Relaxed structures: In0.3125Ga0.6875As/Al0.5Ga0.5As0.75Sb0.25 on GaAs(001)

Each layer is strained to the substrate's lattice, and an alloy is one quasirandom cell.

A superlattice of the two layers (Al12As43Ga27In9Sb5), relaxed in r2SCAN:
96
Lattice="7.9917 0 0 0 7.9917 0 0 0 35.4469" pbc="T T T"
In 0.028 7.976 0.699
In 3.966 7.968 0.733
In 0.051 4.009 0.751
Ga 3.939 4.035 0.775
As 5.905 4.092 2.206
As 6.004 7.903 2.293
As 1.987 0.006 2.411
As 2.078 3.999 2.371
Ga 5.982 5.977 3.736
Ga 2.011 2.007 3.813
In 5.98 2.024 3.762
Ga 2.003 5.992 3.8
As 4.021 5.995 5.193
As 7.961 5.98 5.185
As 0.076 2.007 5.298
As 3.918 1.997 5.316
Ga 4.001 4.033 6.654
Ga 7.983 4.028 6.659
Ga 4.002 7.955 6.656
Ga 7.981 7.956 6.661
As 2 4.096 8.025
As 2.009 7.891 8.043
As 5.975 0.001 8.111
As 5.988 3.997 8.093
In 2.02 2.01 9.547
Ga 5.969 2.011 9.543
Ga 2.015 5.981 9.528
Ga 5.977 5.985 9.532
As 0.012 5.999 10.889
As 7.891 1.983 11.008
As 3.984 5.918 10.977
As 4.092 2.088 11.105
Ga 4.008 4.045 12.559
In 7.987 4.032 12.562
In 0.015 7.946 12.594
In 3.992 7.957 12.588
As 2.094 3.998 14.093
As 5.902 4.112 14.083
As 5.996 7.873 14.195
As 2.008 0.003 14.257
In 5.983 2.024 15.614
Ga 2.031 2.055 15.593
Ga 2.02 5.939 15.588
Ga 5.976 5.963 15.653
As 0.024 5.941 17.023
As 0.116 2.045 17.101
As 3.899 2.025 17.147
As 3.975 5.962 17.069
Al 0.119 7.968 18.4
Al 0.017 4.015 18.541
Al 3.883 7.97 18.459
Ga 3.987 4.014 18.567
Sb 6.013 7.981 19.945
As 1.991 4.016 19.972
As 6.007 4 19.984
As 1.982 7.97 19.958
Al 1.985 2 21.348
Ga 2 5.989 21.399
Ga 6.006 2.071 21.479
Ga 5.999 5.914 21.503
As 3.947 2.008 22.8
As 0.051 2.013 22.851
As 0.048 5.979 22.87
As 3.958 5.981 22.864
Ga 3.926 0.028 24.24
Al 0.105 0.003 24.264
Ga 0.102 3.995 24.291
Ga 3.909 3.965 24.252
As 2.021 0.023 25.776
Sb 5.988 0.028 25.795
As 2.023 3.969 25.774
Sb 5.983 3.964 25.8
Al 2.079 5.98 27.149
Al 2.007 2.011 27.247
Ga 5.882 5.996 27.371
Al 6 1.991 27.487
As 0.074 2.013 28.792
As 3.933 2.012 28.776
Sb 0.044 5.991 28.786
As 3.909 5.975 28.772
Al 3.873 0 30.161
Ga 3.964 3.991 30.24
Al 0.129 0.107 30.302
Al 0.014 3.902 30.336
Sb 5.946 0.017 31.734
As 2.017 3.963 31.72
As 5.961 3.969 31.697
As 2.055 0.029 31.774
Ga 2.018 5.964 33.12
Al 2.042 2.024 33.202
Ga 5.964 5.883 33.214
Ga 5.927 2.101 33.266
As 0.011 2.023 34.548
As 0.03 5.965 34.516
As 3.952 5.887 34.625
As 3.961 2.119 34.715
